Relaxed structures: Pbam Ti9Se2(010) on Fddd TiSi2(010)

5 cells of Ti9Se2(010) on 6 of TiSi2(010), with [10-2] along [101]; the film is strained by +3.0% and +0.4% in the plane and −1.5% along its normal. The learned potential PET-MAD placed the film on the substrate, for up to three pairs of terminations. DFT then relaxed up to 6 Å on each side of the interface, with the rest of the substrate held and the rest of the film rigid, and the same atoms of each slab alone.

The interface (20 Se, 72 Si and 126 Ti atoms), relaxed in r2SCAN+rVV10:
218
Lattice="-4.7772 8.5082 0 -9.5545 -8.5082 0 0 0 40.32" pbc="T T F"
Si -8.37 -2.139 7.034
Si -3.593 -2.139 7.034
Si -10.759 2.115 7.034
Si -5.982 2.115 7.034
Si -1.204 2.115 7.034
Si -3.593 6.37 7.034
Ti -11.938 -4.256 7.568
Ti -7.161 -4.256 7.568
Ti -14.327 -0.002 7.568
Ti -9.549 -0.002 7.568
Ti -4.772 -0.002 7.568
Ti -7.161 4.252 7.568
Si -8.36 -6.378 8.31
Si -10.749 -2.124 8.31
Si -5.972 -2.124 8.31
Si -8.36 2.13 8.31
Si -3.583 2.13 8.31
Si -5.972 6.384 8.31
Si -9.553 -4.254 8.713
Si -11.941 0 8.713
Si -7.164 0.001 8.713
Si -2.387 0.001 8.713
Si -9.553 4.255 8.713
Si -4.775 4.255 8.713
Ti -8.362 -2.126 9.641
Ti -3.585 -2.126 9.641
Ti -10.751 2.128 9.641
Ti -5.974 2.128 9.641
Ti -1.197 2.128 9.641
Ti -3.585 6.383 9.641
Si -7.167 -4.253 10.324
Si -9.555 0.001 10.324
Si -4.778 0.001 10.324
Si -0.001 0.001 10.324
Si -7.167 4.255 10.324
Si -2.389 4.255 10.324
Si -8.364 -6.382 10.881
Si -10.752 -2.128 10.881
Si -5.975 -2.128 10.881
Si -8.364 2.126 10.881
Si -3.587 2.126 10.881
Si -5.975 6.38 10.881
Ti -9.554 -4.253 11.614
Ti -4.777 -4.253 11.614
Ti -11.943 0.001 11.614
Ti -7.166 0.001 11.614
Ti -2.388 0.001 11.614
Ti -4.777 4.255 11.614
Si -8.36 -2.127 12.339
Si -3.583 -2.127 12.339
Si -10.749 2.127 12.339
Si -5.972 2.127 12.339
Si -1.194 2.127 12.339
Si -3.583 6.381 12.339
Si -7.166 -4.254 12.96
Si -9.555 0 12.96
Si -4.777 0 12.96
Si 0 0 12.96
Si -7.166 4.254 12.96
Si -2.389 4.254 12.96
Ti -8.359 -6.379 13.729
Ti -10.755 -2.129 13.701
Ti -5.973 -2.129 13.734
Ti -8.355 2.126 13.726
Ti -3.582 2.131 13.698
Ti -5.967 6.374 13.671
Si -2.393 -0.015 14.188
Si -9.566 -4.248 14.396
Si -11.926 0.005 14.445
Si -9.539 4.255 14.43
Si -4.774 4.254 14.438
Si -7.18 -0.006 14.457
Si -13.128 -2.128 14.982
Si -8.383 -2.118 14.998
Si -3.581 -2.13 15.002
Si -10.728 2.128 15.031
Si -5.981 2.125 15.006
Si -1.197 2.126 14.981
Ti -7.152 -4.228 15.669
Ti -7.169 4.25 15.732
Ti -11.942 -4.245 15.781
Ti -14.32 -0.011 15.82
Ti -9.551 0 15.771
Ti -4.796 0.003 15.792
Si -5.931 6.287 16.442
Si -8.329 -6.409 16.477
Si -5.949 -2.128 16.505
Si -2.41 0.017 16.516
Si -3.632 2.23 16.458
Si -10.739 -2.116 16.591
Si -8.349 2.123 16.593
Si -9.633 -4.297 16.978
Si -11.926 -0.019 17.043
Si -7.213 -0.046 17.115
Si -4.802 4.276 17.057
Si -4.821 -4.221 17.201
Ti -8.353 -2.243 17.728
Ti -3.611 6.386 17.75
Ti -3.511 -2.007 17.783
Ti -1.28 2.038 17.781
Ti -10.698 2.064 17.832
Ti -5.897 2.081 17.781
Si -7.553 -4.644 18.059
Si -1.161 -0.72 18.337
Si -7.434 4.087 18.291
Si -9.662 -0.159 18.421
Si -3.694 0.748 18.358
Si -11.534 -4.077 18.55
Ti -9.246 -4.517 19.974
Se -6.781 -3.098 19.969
Se -5.932 0.279 20.026
Ti -6.155 5.771 20.009
Se -7.582 -6.727 20.071
Se -4.906 3.419 20.059
Se -13.279 -1.575 20.191
Ti -8.168 -0.961 20.241
Ti -7.467 2.394 20.204
Ti -9.866 -7.859 20.302
Ti -10.734 -2.187 20.3
Ti -8.928 4.692 20.279
Ti -2.26 2.584 20.422
Ti -2.908 -0.466 20.462
Ti -9.906 1.099 20.686
Ti -6.393 -5.09 21.662
Ti -5.388 -1.687 21.651
Ti -3.524 4.91 21.696
Ti -4.566 1.577 21.794
Ti -12.093 -0.107 21.871
Ti -8.17 -2.934 22.305
Ti -6.261 3.9 22.337
Ti -5.292 7.256 22.347
Ti -9.09 -6.275 22.355
Ti -7.294 0.564 22.375
Ti -10.529 -4.138 22.594
Ti -2.884 -2.426 22.605
Ti -9.611 -0.793 22.745
Ti -1.921 0.964 22.699
Ti -8.674 2.779 22.722
Ti -5.061 -3.608 23.722
Ti -4.102 -0.321 23.731
Ti -3.136 3.083 23.729
Ti -11.745 -2.08 23.772
Ti -10.756 1.405 23.76
Ti -7.683 -4.844 24.117
Ti -6.776 -1.426 24.098
Ti -13.475 0.263 24.142
Ti -4.839 5.341 24.123
Ti -5.845 1.973 24.158
Ti -10.168 -6.041 24.996
Ti -9.213 -2.638 24.996
Ti -1.569 -0.937 24.996
Ti -8.258 0.765 24.996
Ti -7.302 4.168 24.996
Se -7.61 -6.701 25.905
Se -6.654 -3.298 25.905
Se -13.343 -1.596 25.905
Se -5.699 0.105 25.905
Se -4.744 3.509 25.905
Ti -11.846 -3.812 26.07
Ti -4.202 -2.111 26.07
Ti -10.89 -0.409 26.07
Ti -3.247 1.293 26.07
Ti -9.935 2.994 26.07
Ti -9.462 -8.069 27.323
Ti -8.507 -4.665 27.323
Ti -7.551 -1.262 27.323
Ti -6.596 2.141 27.323
Ti -5.64 5.545 27.323
Se -10.953 -5.851 27.488
Se -9.998 -2.447 27.488
Se -2.354 -0.746 27.488
Se -9.042 0.956 27.488
Se -8.087 4.359 27.488
Ti -5.864 -3.484 28.395
Ti -12.552 -1.782 28.395
Ti -4.909 -0.08 28.395
Ti -11.597 1.621 28.395
Ti -3.953 3.323 28.395
Ti -11.065 -3.992 29.239
Ti -3.422 -2.291 29.239
Ti -10.11 -0.589 29.239
Ti -2.466 1.113 29.239
Ti -9.154 2.814 29.239
Ti -9.392 -6.247 29.655
Ti -8.437 -2.844 29.655
Ti -7.481 0.56 29.655
Ti -6.526 3.963 29.655
Ti -5.57 7.366 29.655
Ti -7.12 -4.994 30.582
Ti -6.164 -1.591 30.582
Ti -12.852 0.111 30.582
Ti -5.209 1.813 30.582
Ti -4.253 5.216 30.582
Ti -4.777 -3.765 31.163
Ti -11.466 -2.064 31.163
Ti -3.822 -0.362 31.163
Ti -10.51 1.34 31.163
Ti -2.867 3.041 31.163
Ti -9.741 -4.335 31.65
Ti -8.785 -0.932 31.65
Ti -1.142 0.769 31.65
Ti -7.83 2.471 31.65
Ti -6.874 5.874 31.65
Ti -8.275 -6.517 32.508
Ti -7.32 -3.114 32.508
Ti -6.364 0.29 32.508
Ti -5.409 3.693 32.508
Ti -4.453 7.096 32.508
Ti -4.725 -1.945 33.163
Ti -11.413 -0.244 33.163
Ti -3.77 1.458 33.163
Ti -10.458 3.16 33.163
Ti -2.814 4.861 33.163
Se -10.927 -5.853 33.403
Se -9.971 -2.449 33.403
Se -2.328 -0.748 33.403
Se -9.016 0.954 33.403
Se -8.06 4.357 33.403

The strained slab of Pbam Ti9Se2(010) alone (20 Se and 90 Ti atoms), relaxed in r2SCAN+rVV10:
110
Lattice="-4.7772 8.5082 0 -9.5545 -8.5082 0 0 0 26.88" pbc="T T F"
Se -6.585 -3.339 6.633
Se -13.273 -1.637 6.633
Se -5.629 0.064 6.633
Se -12.317 1.766 6.633
Se -4.674 3.468 6.633
Ti -8.949 -4.545 6.926
Ti -7.994 -1.142 6.926
Ti -0.351 0.56 6.926
Ti -7.039 2.261 6.926
Ti -6.083 5.665 6.926
Ti -10.581 -2.311 7.57
Ti -2.937 -0.61 7.57
Ti -9.625 1.092 7.57
Ti -1.982 2.794 7.57
Ti -8.67 4.495 7.57
Ti -6.364 -5.217 8.451
Ti -5.408 -1.814 8.451
Ti -12.097 -0.112 8.451
Ti -4.453 1.59 8.451
Ti -3.498 4.993 8.451
Ti -9.124 -6.337 8.937
Ti -8.169 -2.933 8.937
Ti -7.213 0.47 8.937
Ti -6.258 3.873 8.937
Ti -5.303 7.276 8.937
Ti -10.547 -4.151 9.571
Ti -2.903 -2.449 9.572
Ti -9.591 -0.747 9.572
Ti -1.948 0.954 9.571
Ti -8.636 2.656 9.571
Ti -5.118 -3.71 10.467
Ti -11.806 -2.008 10.467
Ti -4.162 -0.307 10.467
Ti -10.85 1.395 10.467
Ti -3.207 3.097 10.467
Ti -7.772 -4.857 10.845
Ti -6.817 -1.454 10.845
Ti -13.505 0.248 10.845
Ti -5.861 1.95 10.845
Ti -4.906 5.353 10.845
Ti -10.208 -6.057 11.74
Ti -9.253 -2.654 11.74
Ti -1.609 -0.952 11.74
Ti -8.297 0.749 11.74
Ti -7.342 4.152 11.74
Se -7.65 -6.717 12.649
Se -6.694 -3.314 12.649
Se -13.382 -1.612 12.649
Se -5.739 0.09 12.649
Se -4.783 3.493 12.649
Ti -11.886 -3.828 12.813
Ti -4.242 -2.127 12.813
Ti -10.93 -0.425 12.813
Ti -3.287 1.277 12.813
Ti -9.975 2.978 12.813
Ti -9.502 -8.084 14.067
Ti -8.546 -4.681 14.067
Ti -7.591 -1.278 14.067
Ti -6.635 2.125 14.067
Ti -5.68 5.529 14.067
Se -10.993 -5.866 14.232
Se -10.037 -2.463 14.232
Se -2.394 -0.761 14.232
Se -9.082 0.94 14.232
Se -8.126 4.343 14.232
Ti -5.904 -3.499 15.138
Ti -12.592 -1.798 15.138
Ti -4.948 -0.096 15.138
Ti -11.636 1.606 15.138
Ti -3.993 3.307 15.138
Ti -11.105 -4.008 15.983
Ti -3.461 -2.307 15.983
Ti -10.15 -0.605 15.983
Ti -2.506 1.097 15.983
Ti -9.194 2.798 15.983
Ti -9.432 -6.263 16.399
Ti -8.476 -2.86 16.399
Ti -7.521 0.544 16.399
Ti -6.565 3.947 16.399
Ti -5.61 7.35 16.399
Ti -7.159 -5.01 17.326
Ti -6.204 -1.606 17.326
Ti -12.892 0.095 17.326
Ti -5.248 1.797 17.326
Ti -4.293 5.2 17.326
Ti -4.817 -3.781 17.907
Ti -11.505 -2.079 17.907
Ti -3.862 -0.378 17.907
Ti -10.55 1.324 17.907
Ti -2.906 3.026 17.907
Ti -9.78 -4.351 18.394
Ti -8.825 -0.948 18.394
Ti -1.181 0.754 18.394
Ti -7.87 2.455 18.394
Ti -6.914 5.859 18.394
Ti -8.315 -6.533 19.252
Ti -7.359 -3.129 19.252
Ti -6.404 0.274 19.252
Ti -5.448 3.677 19.252
Ti -4.493 7.08 19.252
Ti -4.765 -1.961 19.907
Ti -11.453 -0.259 19.907
Ti -3.809 1.442 19.907
Ti -10.498 3.144 19.907
Ti -2.854 4.846 19.907
Se -10.966 -5.868 20.146
Se -10.011 -2.465 20.146
Se -2.367 -0.764 20.146
Se -9.055 0.938 20.146
Se -8.1 4.341 20.146
